Relaxed structures from a DFT study of an adlayer of SiH3 on Si-terminated CoSi2(111)

They can include metastable forms and reference structures, such as a clean host or a free molecule. Learned potentials proposed many of the starting structures, and made any amorphous part.

A slab (Co36H27Si81), relaxed in rev-vdW-DF2 with the first 54 atoms held:
144
Lattice="11.3475 0 0 -5.6737 9.8272 0 0 0 27.5" pbc="T T F"
Si 0 2.184 6
Si 3.783 2.184 6
Si 7.565 2.184 6
Si -1.891 5.46 6
Si 1.891 5.46 6
Si 5.674 5.46 6
Si -3.782 8.735 6
Si 0 8.735 6
Si 3.783 8.735 6
Co 1.891 1.092 6.772
Co 5.674 1.092 6.772
Co 9.456 1.092 6.772
Co 0 4.368 6.772
Co 3.783 4.368 6.772
Co 7.565 4.368 6.772
Co -1.891 7.643 6.772
Co 1.891 7.643 6.772
Co 5.674 7.643 6.772
Si 0 0 7.544
Si 3.783 0 7.544
Si 7.565 0 7.544
Si -1.891 3.276 7.544
Si 1.891 3.276 7.544
Si 5.674 3.276 7.544
Si -3.783 6.552 7.544
Si 0 6.552 7.544
Si 3.783 6.552 7.544
Si 1.891 1.092 9.088
Si 5.674 1.092 9.088
Si 9.456 1.092 9.088
Si 0 4.368 9.088
Si 3.783 4.368 9.088
Si 7.565 4.368 9.088
Si -1.891 7.643 9.088
Si 1.891 7.643 9.088
Si 5.674 7.643 9.088
Co 0 0 9.861
Co 3.783 0 9.861
Co 7.565 0 9.861
Co -1.891 3.276 9.861
Co 1.891 3.276 9.861
Co 5.674 3.276 9.861
Co -3.783 6.552 9.861
Co 0 6.552 9.861
Co 3.783 6.552 9.861
Si 0 2.184 10.633
Si 3.783 2.184 10.633
Si 7.565 2.184 10.633
Si -1.891 5.46 10.633
Si 1.891 5.46 10.633
Si 5.674 5.46 10.633
Si -3.782 8.735 10.633
Si 0 8.735 10.633
Si 3.783 8.735 10.633
Si 3.768 0 12.181
Si 1.895 3.277 12.18
Si 5.651 3.293 12.176
Si 9.45 3.283 12.178
Si -0.011 6.549 12.186
Si 3.777 6.539 12.176
Si 7.559 6.557 12.181
Si 1.875 9.826 12.174
Si 5.673 9.824 12.176
Co 0.01 2.195 12.942
Co 7.535 2.203 12.927
Co 3.777 8.716 12.928
Co 3.78 2.185 12.968
Co -1.898 5.464 12.967
Co 1.887 5.46 12.956
Co 5.667 5.473 12.969
Co -3.787 8.74 12.973
Co -0.015 8.736 12.957
Si 9.449 1.096 13.617
Si 1.883 1.094 13.738
Si 5.664 1.095 13.725
Si -0.006 4.367 13.73
Si 3.778 4.371 13.732
Si 7.552 4.38 13.725
Si -1.914 7.643 13.744
Si 1.886 7.643 13.713
Si 5.669 7.655 13.736
Si -0.009 2.158 15.225
Si 3.784 2.18 15.241
Si 7.538 2.218 15.187
Si -1.915 5.437 15.245
Si 1.887 5.465 15.223
Si 5.66 5.478 15.247
Si -0.038 8.724 15.215
Si 3.801 8.733 15.199
Si -3.838 8.758 15.265
Co 9.394 1.086 15.876
Co 1.856 1.093 16.133
Co 5.644 1.057 16.149
Co -0.031 4.361 16.12
Co 3.752 4.368 16.126
Co 7.52 4.358 16.12
Co -1.947 7.623 16.143
Co 1.824 7.637 16.108
Co 5.619 7.672 16.135
Si 7.584 0.006 16.442
Si 9.448 3.164 16.642
Si 1.87 3.256 16.619
Si -0.037 6.522 16.622
Si -1.918 9.79 16.642
Si 5.66 3.222 16.665
Si 3.741 6.55 16.67
Si 7.51 6.528 16.678
Si 11.202 0.097 16.842
Si 2.466 1.257 18.276
H 9.229 3.157 18.317
Si 8.113 4.432 18.268
Si 0.53 4.514 18.284
Si 4.325 4.513 18.286
H 7.298 6.547 18.35
H 3.523 6.597 18.33
Si -1.413 7.721 18.317
Si 2.339 7.907 18.267
Si 6.154 7.874 18.28
H 3.558 0.008 18.369
Si 6.292 1.071 18.367
H 1.622 3.259 18.396
H 5.438 3.272 18.377
H -0.287 6.511 18.415
H 3.567 2.19 18.648
H 7.342 2.075 18.721
H -2.138 5.351 18.69
H 1.628 5.43 18.714
H 5.426 5.429 18.707
H 3.514 8.733 18.679
H -4.042 8.696 18.759
H -0.366 8.666 18.801
H 1.451 9.648 18.825
Si 10.56 0.768 19.092
H -0.174 2.124 19.173
H 9.107 0.975 19.322
H 5.285 1.1 19.476
H 7.323 4.138 19.499
H -0.288 4.216 19.493
H 3.518 4.222 19.507
H -2.247 7.392 19.509
H 1.654 7.423 19.501
H 5.393 7.436 19.484
H 1.78 0.914 19.55
H 11.089 0.022 20.286

A slab (Co36H30Si82), relaxed in rev-vdW-DF2 with the first 54 atoms held:
148
Lattice="11.3475 0 0 -5.6737 9.8272 0 0 0 27.5" pbc="T T F"
Si 0 2.184 6
Si 3.783 2.184 6
Si 7.565 2.184 6
Si -1.891 5.46 6
Si 1.891 5.46 6
Si 5.674 5.46 6
Si -3.782 8.735 6
Si 0 8.735 6
Si 3.783 8.735 6
Co 1.891 1.092 6.772
Co 5.674 1.092 6.772
Co 9.456 1.092 6.772
Co 0 4.368 6.772
Co 3.783 4.368 6.772
Co 7.565 4.368 6.772
Co -1.891 7.643 6.772
Co 1.891 7.643 6.772
Co 5.674 7.643 6.772
Si 0 0 7.544
Si 3.783 0 7.544
Si 7.565 0 7.544
Si -1.891 3.276 7.544
Si 1.891 3.276 7.544
Si 5.674 3.276 7.544
Si -3.783 6.552 7.544
Si 0 6.552 7.544
Si 3.783 6.552 7.544
Si 1.891 1.092 9.088
Si 5.674 1.092 9.088
Si 9.456 1.092 9.088
Si 0 4.368 9.088
Si 3.783 4.368 9.088
Si 7.565 4.368 9.088
Si -1.891 7.643 9.088
Si 1.891 7.643 9.088
Si 5.674 7.643 9.088
Co 0 0 9.861
Co 3.783 0 9.861
Co 7.565 0 9.861
Co -1.891 3.276 9.861
Co 1.891 3.276 9.861
Co 5.674 3.276 9.861
Co -3.783 6.552 9.861
Co 0 6.552 9.861
Co 3.783 6.552 9.861
Si 0 2.184 10.633
Si 3.783 2.184 10.633
Si 7.565 2.184 10.633
Si -1.891 5.46 10.633
Si 1.891 5.46 10.633
Si 5.674 5.46 10.633
Si -3.782 8.735 10.633
Si 0 8.735 10.633
Si 3.783 8.735 10.633
Si -0.005 0.039 12.162
Si 3.754 0.006 12.173
Si 7.572 0.012 12.166
Si 1.899 3.272 12.171
Si 5.674 3.271 12.173
Si 9.449 3.276 12.166
Si -0.003 6.544 12.17
Si 7.525 6.545 12.174
Si 3.769 6.559 12.178
Co -1.915 5.455 12.932
Co 0.002 8.741 12.914
Co 0.002 2.216 12.993
Co 3.79 2.187 12.987
Co 7.569 2.187 12.995
Co 1.878 5.445 12.979
Co 5.638 5.438 12.999
Co -3.838 8.736 12.965
Co 3.804 8.773 12.967
Si -1.907 7.661 13.629
Si 1.894 1.099 13.719
Si 5.671 1.075 13.703
Si 9.474 1.111 13.736
Si -0.017 4.407 13.74
Si 7.546 4.381 13.73
Si 1.902 7.644 13.663
Si 5.643 7.621 13.748
Si 3.739 4.363 13.767
Si 7.58 2.157 15.24
Si 0.037 2.256 15.24
Si -1.93 5.528 15.171
Si -3.859 8.746 15.223
Si -0.02 8.716 15.161
Si 3.834 8.757 15.226
Si 3.796 2.164 15.252
Si 5.549 5.443 15.268
Si 1.875 5.479 15.28
Co -1.937 7.682 15.956
Co 1.93 7.687 15.978
Co 5.725 1.005 16.133
Co 1.913 1.117 16.129
Co 3.679 4.339 16.232
Co 7.55 4.392 16.176
Co -0.108 4.506 16.211
Co 5.554 7.545 16.204
Co 9.536 1.197 16.26
Si 5.69 3.253 16.522
Si 9.396 3.368 16.477
Si 7.518 6.573 16.532
Si 0.062 0.021 16.621
Si -1.918 9.804 16.629
Si 1.967 9.789 16.608
Si 1.781 3.25 16.716
Si 0.02 6.737 16.693
Si 3.586 6.517 17.023
H 2.258 8.171 17.383
H 5.608 1.81 17.459
H -0.747 4.79 17.608
H 5.556 6.928 17.633
H 10.064 1.623 17.678
H 3.17 4.242 17.736
H -3.755 6.922 18.118
Si -2.103 7.204 18.106
H 4.053 0.008 18.274
Si 5.752 0.115 18.298
Si 8.622 0.945 18.439
Si 4.725 3.939 18.413
Si 5.555 8.477 18.385
Si 1.862 1.073 18.462
Si 0.568 4.074 18.473
Si 7.677 4.33 18.589
H -1.874 5.817 18.626
H 7.785 2.107 18.771
H 5.305 5.238 18.8
Si 0.38 7.683 18.918
H 4.167 8.532 18.924
H 0.55 1.397 19.121
H 2.866 1.953 19.144
H 1.829 7.45 19.087
H -3.49 9.571 19.069
H 8.978 3.885 19.217
H 1.065 5.28 19.19
H 6.69 3.405 19.288
H -2.271 8.086 19.294
H -0.36 3.345 19.375
H 7.335 5.576 19.355
H 5.713 1.056 19.465
H 6.486 8.069 19.46
H 4.212 3.162 19.562
H 9.321 0.512 19.679
Si 3.612 6.579 19.68
H 2.98 5.297 20.148
H 5.022 6.518 20.184
H -0.208 7.428 20.282
H 3.072 7.657 20.581
